Relaxed structures from a DFT study of Co(CO)4 adsorbed on Si-terminated CoSi2(111)

They can include metastable forms and reference structures, such as a clean host or a free molecule. Learned potentials proposed many of the starting structures, and made any amorphous part.

A slab (C4Co37O4Si72), relaxed in rev-vdW-DF2 with the first 54 atoms held:
117
Lattice="11.3475 0 0 -5.6737 9.8272 0 0 0 27.5" pbc="T T F"
Si 0 2.184 6
Si 3.783 2.184 6
Si 7.565 2.184 6
Si -1.891 5.46 6
Si 1.891 5.46 6
Si 5.674 5.46 6
Si -3.782 8.735 6
Si 0 8.735 6
Si 3.783 8.735 6
Co 1.891 1.092 6.772
Co 5.674 1.092 6.772
Co 9.456 1.092 6.772
Co 0 4.368 6.772
Co 3.783 4.368 6.772
Co 7.565 4.368 6.772
Co -1.891 7.643 6.772
Co 1.891 7.643 6.772
Co 5.674 7.643 6.772
Si 0 0 7.544
Si 3.783 0 7.544
Si 7.565 0 7.544
Si -1.891 3.276 7.544
Si 1.891 3.276 7.544
Si 5.674 3.276 7.544
Si -3.783 6.552 7.544
Si 0 6.552 7.544
Si 3.783 6.552 7.544
Si 1.891 1.092 9.088
Si 5.674 1.092 9.088
Si 9.456 1.092 9.088
Si 0 4.368 9.088
Si 3.783 4.368 9.088
Si 7.565 4.368 9.088
Si -1.891 7.643 9.088
Si 1.891 7.643 9.088
Si 5.674 7.643 9.088
Co 0 0 9.861
Co 3.783 0 9.861
Co 7.565 0 9.861
Co -1.891 3.276 9.861
Co 1.891 3.276 9.861
Co 5.674 3.276 9.861
Co -3.783 6.552 9.861
Co 0 6.552 9.861
Co 3.783 6.552 9.861
Si 0 2.184 10.633
Si 3.783 2.184 10.633
Si 7.565 2.184 10.633
Si -1.891 5.46 10.633
Si 1.891 5.46 10.633
Si 5.674 5.46 10.633
Si -3.782 8.735 10.633
Si 0 8.735 10.633
Si 3.783 8.735 10.633
Si 9.451 3.244 12.194
Si 1.939 3.254 12.197
Si 5.697 3.263 12.183
Si -3.753 6.54 12.185
Si 3.805 6.536 12.184
Si 0.03 6.565 12.195
Si -5.643 9.816 12.185
Si -1.857 9.821 12.18
Si 1.919 9.812 12.183
Co 0.019 2.177 12.918
Co -1.864 5.439 12.917
Co 1.914 5.447 12.934
Co 5.698 5.451 12.923
Co -3.749 8.727 12.938
Co 3.811 8.721 12.922
Co 7.545 2.147 12.982
Co 3.838 2.161 12.984
Co 0.03 8.761 12.985
Si 1.907 1.086 13.679
Si 9.473 1.079 13.692
Si 0.018 4.357 13.696
Si 3.804 4.36 13.706
Si 7.582 4.357 13.692
Si -1.869 7.629 13.678
Si 1.914 7.636 13.705
Si 5.696 7.636 13.691
Si 5.685 1.08 13.833
Si 0.01 2.18 15.229
Si -1.875 5.443 15.228
Si 1.905 5.45 15.248
Si 5.688 5.48 15.218
Si 3.822 8.712 15.217
Si 3.826 2.157 15.31
Si 7.553 2.162 15.305
Si -3.779 8.719 15.256
Si 0.013 8.762 15.312
Co 1.9 1.09 15.956
Co 9.472 1.083 15.982
Co 0.006 4.356 16.003
Co 3.796 4.36 16.006
Co 7.579 4.364 15.982
Co -1.875 7.627 15.954
Co 1.905 7.635 16.004
Co 5.683 7.635 16.001
Co 5.719 1.106 16.478
Si 0.005 -0.001 16.669
Si -1.887 3.268 16.677
Si 1.885 3.274 16.666
Si 5.687 3.404 16.675
Si -3.77 6.539 16.669
Si 0.003 6.532 16.663
Si 3.79 6.546 16.697
Si -1.949 9.78 16.711
Si 2.016 9.757 16.673
C 6.248 1.41 18.281
Co 4.578 0.441 18.793
O 7.092 1.901 18.956
C -2.595 9.392 19.122
O -3.543 8.838 19.482
C 4.065 1.947 19.623
C -0.04 9.077 19.618
O 3.709 2.873 20.205
O 0.587 8.307 20.199

A slab (C4Co37O4Si72), relaxed in rev-vdW-DF2 with the first 54 atoms held:
117
Lattice="11.3475 0 0 -5.6737 9.8272 0 0 0 27.5" pbc="T T F"
Si 0 2.184 6
Si 3.783 2.184 6
Si 7.565 2.184 6
Si -1.891 5.46 6
Si 1.891 5.46 6
Si 5.674 5.46 6
Si -3.782 8.735 6
Si 0 8.735 6
Si 3.783 8.735 6
Co 1.891 1.092 6.772
Co 5.674 1.092 6.772
Co 9.456 1.092 6.772
Co 0 4.368 6.772
Co 3.783 4.368 6.772
Co 7.565 4.368 6.772
Co -1.891 7.643 6.772
Co 1.891 7.643 6.772
Co 5.674 7.643 6.772
Si 0 0 7.544
Si 3.783 0 7.544
Si 7.565 0 7.544
Si -1.891 3.276 7.544
Si 1.891 3.276 7.544
Si 5.674 3.276 7.544
Si -3.783 6.552 7.544
Si 0 6.552 7.544
Si 3.783 6.552 7.544
Si 1.891 1.092 9.088
Si 5.674 1.092 9.088
Si 9.456 1.092 9.088
Si 0 4.368 9.088
Si 3.783 4.368 9.088
Si 7.565 4.368 9.088
Si -1.891 7.643 9.088
Si 1.891 7.643 9.088
Si 5.674 7.643 9.088
Co 0 0 9.861
Co 3.783 0 9.861
Co 7.565 0 9.861
Co -1.891 3.276 9.861
Co 1.891 3.276 9.861
Co 5.674 3.276 9.861
Co -3.783 6.552 9.861
Co 0 6.552 9.861
Co 3.783 6.552 9.861
Si 0 2.184 10.633
Si 3.783 2.184 10.633
Si 7.565 2.184 10.633
Si -1.891 5.46 10.633
Si 1.891 5.46 10.633
Si 5.674 5.46 10.633
Si -3.782 8.735 10.633
Si 0 8.735 10.633
Si 3.783 8.735 10.633
Si 0.017 0.009 12.197
Si -1.861 3.269 12.184
Si 1.909 3.265 12.183
Si 5.705 3.267 12.183
Si -3.739 6.533 12.19
Si 0.024 6.537 12.188
Si 3.775 6.527 12.196
Si -1.867 9.808 12.186
Si 1.918 9.813 12.188
Co 3.81 2.171 12.917
Co 7.594 2.171 12.933
Co 5.696 5.458 12.911
Co -3.763 8.72 12.922
Co 0.026 8.723 12.931
Co 3.797 8.719 12.937
Co 0.017 2.204 12.99
Co -1.847 5.443 12.96
Co 1.873 5.431 12.992
Si 1.912 1.087 13.673
Si 5.697 1.077 13.69
Si 9.472 1.083 13.71
Si 3.799 4.356 13.667
Si 7.584 4.361 13.678
Si -1.871 7.634 13.705
Si 1.902 7.631 13.727
Si 5.688 7.638 13.693
Si 0.003 4.36 13.824
Si 3.844 2.154 15.207
Si 7.565 2.171 15.244
Si 5.688 5.467 15.217
Si -3.768 8.728 15.229
Si 0.014 8.735 15.237
Si 0.001 2.202 15.322
Si -1.862 5.435 15.281
Si 1.868 5.435 15.323
Si 3.781 8.73 15.254
Co 1.916 1.091 15.95
Co 3.807 4.368 15.941
Co 5.693 1.074 16.003
Co 9.457 1.089 16.009
Co 7.563 4.367 15.958
Co -1.883 7.635 16.004
Co 1.895 7.628 16.039
Co 5.678 7.645 15.996
Co -0.004 4.346 16.368
Si 7.555 6.563 16.641
Si 2.056 3.211 16.67
Si 5.674 3.275 16.654
Si 3.803 6.54 16.67
Si -0.012 6.644 16.734
Si -5.654 9.823 16.65
Si -1.891 9.823 16.673
Si 1.898 9.82 16.703
Si 9.349 3.227 16.77
C 0.545 3.894 18.05
O 1.659 3.426 18.459
Co -1.103 4.154 18.846
C 8.548 4.654 19.231
C -1.094 2.552 19.628
O 7.519 4.924 19.666
C -0.363 5.37 19.936
O 10.298 1.546 20.182
O 0.114 6.109 20.675

A slab (C4Co37O4Si72), relaxed in rev-vdW-DF2 with the first 54 atoms held:
117
Lattice="11.3475 0 0 -5.6737 9.8272 0 0 0 27.5" pbc="T T F"
Si 0 2.184 6
Si 3.783 2.184 6
Si 7.565 2.184 6
Si -1.891 5.46 6
Si 1.891 5.46 6
Si 5.674 5.46 6
Si -3.782 8.735 6
Si 0 8.735 6
Si 3.783 8.735 6
Co 1.891 1.092 6.772
Co 5.674 1.092 6.772
Co 9.456 1.092 6.772
Co 0 4.368 6.772
Co 3.783 4.368 6.772
Co 7.565 4.368 6.772
Co -1.891 7.643 6.772
Co 1.891 7.643 6.772
Co 5.674 7.643 6.772
Si 0 0 7.544
Si 3.783 0 7.544
Si 7.565 0 7.544
Si -1.891 3.276 7.544
Si 1.891 3.276 7.544
Si 5.674 3.276 7.544
Si -3.783 6.552 7.544
Si 0 6.552 7.544
Si 3.783 6.552 7.544
Si 1.891 1.092 9.088
Si 5.674 1.092 9.088
Si 9.456 1.092 9.088
Si 0 4.368 9.088
Si 3.783 4.368 9.088
Si 7.565 4.368 9.088
Si -1.891 7.643 9.088
Si 1.891 7.643 9.088
Si 5.674 7.643 9.088
Co 0 0 9.861
Co 3.783 0 9.861
Co 7.565 0 9.861
Co -1.891 3.276 9.861
Co 1.891 3.276 9.861
Co 5.674 3.276 9.861
Co -3.783 6.552 9.861
Co 0 6.552 9.861
Co 3.783 6.552 9.861
Si 0 2.184 10.633
Si 3.783 2.184 10.633
Si 7.565 2.184 10.633
Si -1.891 5.46 10.633
Si 1.891 5.46 10.633
Si 5.674 5.46 10.633
Si -3.782 8.735 10.633
Si 0 8.735 10.633
Si 3.783 8.735 10.633
Si 3.804 0.009 12.19
Si -1.866 3.264 12.188
Si 1.916 3.263 12.186
Si 5.693 3.264 12.183
Si 0.046 6.515 12.197
Si 3.808 6.529 12.184
Si 7.574 6.519 12.198
Si -5.644 9.817 12.184
Si 1.909 9.816 12.183
Co 0.021 2.174 12.932
Co 7.585 2.176 12.932
Co -1.861 5.44 12.938
Co -3.754 8.721 12.92
Co 0.013 8.716 12.911
Co 3.806 8.726 12.92
Co 3.799 2.198 12.96
Co 1.945 5.422 12.992
Co 5.671 5.425 12.99
Si 1.91 1.084 13.704
Si 5.688 1.083 13.678
Si 9.476 1.09 13.69
Si 0.024 4.353 13.729
Si 7.583 4.354 13.712
Si -1.875 7.627 13.693
Si 1.91 7.633 13.665
Si 5.689 7.632 13.672
Si 3.805 4.348 13.827
Si 0.01 2.173 15.238
Si 7.592 2.168 15.242
Si -3.768 8.73 15.228
Si 0.001 8.722 15.216
Si 3.793 8.784 15.211
Si 3.804 2.203 15.283
Si -1.871 5.438 15.255
Si 1.939 5.432 15.323
Si 5.672 5.433 15.322
Co 1.892 7.649 15.937
Co 5.676 7.65 15.948
Co 1.91 1.084 16.001
Co 5.689 1.072 15.958
Co 9.475 1.102 16.002
Co 0.027 4.361 16.042
Co 7.579 4.351 16.012
Co -1.882 7.627 15.995
Co 3.815 4.362 16.37
Si -3.781 6.56 16.649
Si -1.885 9.802 16.638
Si 1.83 3.202 16.737
Si -1.879 3.274 16.704
Si 0.008 6.564 16.671
Si 3.77 6.716 16.667
Si -5.659 9.82 16.672
Si 1.901 9.819 16.654
Si 5.774 3.193 16.772
C 3.924 5.071 18.051
O 3.775 6.272 18.456
Co 4.519 3.515 18.851
C 4.917 1.794 19.24
C 5.914 4.315 19.619
O 5.186 0.764 19.675
C 3.105 3.57 19.951
O 6.772 4.848 20.168
O 2.235 3.631 20.698

A slab (C4Co37O4Si72), relaxed in rev-vdW-DF2 with the first 54 atoms held:
117
Lattice="11.3475 0 0 -5.6737 9.8272 0 0 0 27.5" pbc="T T F"
Si 0 2.184 6
Si 3.783 2.184 6
Si 7.565 2.184 6
Si -1.891 5.46 6
Si 1.891 5.46 6
Si 5.674 5.46 6
Si -3.782 8.735 6
Si 0 8.735 6
Si 3.783 8.735 6
Co 1.891 1.092 6.772
Co 5.674 1.092 6.772
Co 9.456 1.092 6.772
Co 0 4.368 6.772
Co 3.783 4.368 6.772
Co 7.565 4.368 6.772
Co -1.891 7.643 6.772
Co 1.891 7.643 6.772
Co 5.674 7.643 6.772
Si 0 0 7.544
Si 3.783 0 7.544
Si 7.565 0 7.544
Si -1.891 3.276 7.544
Si 1.891 3.276 7.544
Si 5.674 3.276 7.544
Si -3.783 6.552 7.544
Si 0 6.552 7.544
Si 3.783 6.552 7.544
Si 1.891 1.092 9.088
Si 5.674 1.092 9.088
Si 9.456 1.092 9.088
Si 0 4.368 9.088
Si 3.783 4.368 9.088
Si 7.565 4.368 9.088
Si -1.891 7.643 9.088
Si 1.891 7.643 9.088
Si 5.674 7.643 9.088
Co 0 0 9.861
Co 3.783 0 9.861
Co 7.565 0 9.861
Co -1.891 3.276 9.861
Co 1.891 3.276 9.861
Co 5.674 3.276 9.861
Co -3.783 6.552 9.861
Co 0 6.552 9.861
Co 3.783 6.552 9.861
Si 0 2.184 10.633
Si 3.783 2.184 10.633
Si 7.565 2.184 10.633
Si -1.891 5.46 10.633
Si 1.891 5.46 10.633
Si 5.674 5.46 10.633
Si -3.782 8.735 10.633
Si 0 8.735 10.633
Si 3.783 8.735 10.633
Si -1.87 3.285 12.19
Si 1.909 3.264 12.183
Si 5.703 3.265 12.184
Si -3.758 6.539 12.186
Si 0.019 6.54 12.183
Si 3.807 6.54 12.188
Si -5.627 9.791 12.197
Si -1.866 9.804 12.184
Si 1.9 9.795 12.198
Co 0.013 2.164 12.911
Co 3.806 2.174 12.92
Co 7.593 2.17 12.92
Co 5.694 5.45 12.931
Co 1.911 5.451 12.932
Co 3.813 8.716 12.938
Co -1.875 5.474 12.96
Co -3.729 8.697 12.992
Co -0.003 8.701 12.99
Si 1.91 1.082 13.665
Si 5.689 1.081 13.673
Si 9.472 1.076 13.693
Si 0.015 4.359 13.678
Si 3.802 4.366 13.69
Si 7.583 4.36 13.704
Si 1.91 7.63 13.712
Si 5.698 7.629 13.729
Si -1.869 7.624 13.826
Si 0.001 2.171 15.217
Si 3.793 2.232 15.211
Si 7.579 2.178 15.229
Si 1.918 5.444 15.242
Si 5.684 5.449 15.238
Si -1.869 5.479 15.283
Si -3.734 8.708 15.323
Si -0.002 8.708 15.322
Si 3.803 8.713 15.255
Co 1.892 1.097 15.937
Co 5.676 1.098 15.949
Co 9.465 1.076 15.995
Co 0.016 4.348 15.957
Co 3.802 4.377 16.002
Co 7.583 4.359 16.001
Co 1.906 7.627 16.012
Co 5.701 7.636 16.042
Co -1.859 7.637 16.37
Si 7.566 0.008 16.65
Si 9.463 3.251 16.639
Si 0.008 0.013 16.671
Si 3.77 0.163 16.668
Si 1.901 3.268 16.653
Si 5.689 3.268 16.672
Si 3.795 6.55 16.704
Si 7.504 6.477 16.735
Si 0.101 6.469 16.771
C -1.752 8.344 18.051
O -1.903 9.545 18.457
Co -1.154 6.788 18.85
C -0.733 5.072 19.238
C 0.229 7.601 19.628
O -0.45 4.047 19.673
C -2.579 6.82 19.937
O 1.078 8.142 20.181
O -3.456 6.865 20.677

A slab (C4Co37O4Si72), relaxed in rev-vdW-DF2 with the first 54 atoms held:
117
Lattice="11.3475 0 0 -5.6737 9.8272 0 0 0 27.5" pbc="T T F"
Si 0 2.184 6
Si 3.783 2.184 6
Si 7.565 2.184 6
Si -1.891 5.46 6
Si 1.891 5.46 6
Si 5.674 5.46 6
Si -3.782 8.735 6
Si 0 8.735 6
Si 3.783 8.735 6
Co 1.891 1.092 6.772
Co 5.674 1.092 6.772
Co 9.456 1.092 6.772
Co 0 4.368 6.772
Co 3.783 4.368 6.772
Co 7.565 4.368 6.772
Co -1.891 7.643 6.772
Co 1.891 7.643 6.772
Co 5.674 7.643 6.772
Si 0 0 7.544
Si 3.783 0 7.544
Si 7.565 0 7.544
Si -1.891 3.276 7.544
Si 1.891 3.276 7.544
Si 5.674 3.276 7.544
Si -3.783 6.552 7.544
Si 0 6.552 7.544
Si 3.783 6.552 7.544
Si 1.891 1.092 9.088
Si 5.674 1.092 9.088
Si 9.456 1.092 9.088
Si 0 4.368 9.088
Si 3.783 4.368 9.088
Si 7.565 4.368 9.088
Si -1.891 7.643 9.088
Si 1.891 7.643 9.088
Si 5.674 7.643 9.088
Co 0 0 9.861
Co 3.783 0 9.861
Co 7.565 0 9.861
Co -1.891 3.276 9.861
Co 1.891 3.276 9.861
Co 5.674 3.276 9.861
Co -3.783 6.552 9.861
Co 0 6.552 9.861
Co 3.783 6.552 9.861
Si 0 2.184 10.633
Si 3.783 2.184 10.633
Si 7.565 2.184 10.633
Si -1.891 5.46 10.633
Si 1.891 5.46 10.633
Si 5.674 5.46 10.633
Si -3.782 8.735 10.633
Si 0 8.735 10.633
Si 3.783 8.735 10.633
Si -1.865 3.295 12.194
Si 1.916 3.255 12.186
Si 5.699 3.255 12.185
Si -3.759 6.538 12.183
Si 0.027 6.535 12.183
Si 3.807 6.539 12.184
Si -5.631 9.797 12.197
Si -1.868 9.8 12.18
Si 1.895 9.794 12.195
Co 0.016 2.171 12.918
Co 3.806 2.159 12.938
Co 7.596 2.17 12.917
Co 1.918 5.441 12.923
Co 5.693 5.443 12.922
Co 3.805 8.722 12.934
Co -1.869 5.495 12.982
Co -3.735 8.698 12.984
Co -0.007 8.696 12.984
Si 1.905 1.081 13.681
Si 5.697 1.079 13.677
Si 9.475 1.081 13.696
Si 0.019 4.359 13.694
Si 3.8 4.352 13.691
Si 7.582 4.358 13.69
Si 1.909 7.627 13.706
Si 5.691 7.628 13.706
Si -1.875 7.639 13.832
Si 0.009 2.178 15.23
Si 7.587 2.177 15.227
Si 1.93 5.437 15.218
Si 5.661 5.437 15.217
Si 3.797 8.728 15.248
Si 3.797 2.189 15.256
Si -1.878 5.48 15.305
Si -3.738 8.711 15.309
Si -0.018 8.709 15.312
Co 1.898 1.086 15.958
Co 5.695 1.085 15.952
Co 9.469 1.092 16.003
Co 0.015 4.358 15.984
Co 3.794 4.364 16
Co 7.574 4.356 15.979
Co 1.905 7.635 16.004
Co 5.687 7.636 16.006
Co -1.882 7.597 16.477
Si -0.002 0.006 16.666
Si 7.583 0.006 16.663
Si 3.793 0.074 16.713
Si -1.884 3.276 16.677
Si 1.894 3.271 16.672
Si 5.69 3.271 16.666
Si 0.122 6.479 16.677
Si 3.791 6.547 16.696
Si 7.46 6.475 16.67
C -1.906 6.987 18.282
Co -1.86 8.914 18.794
O -1.925 6.008 18.954
C 3.891 0.821 19.125
O 3.939 1.918 19.486
C -0.323 8.541 19.64
C -3.447 8.666 19.593
O -4.449 8.559 20.149
O 0.644 8.341 20.23
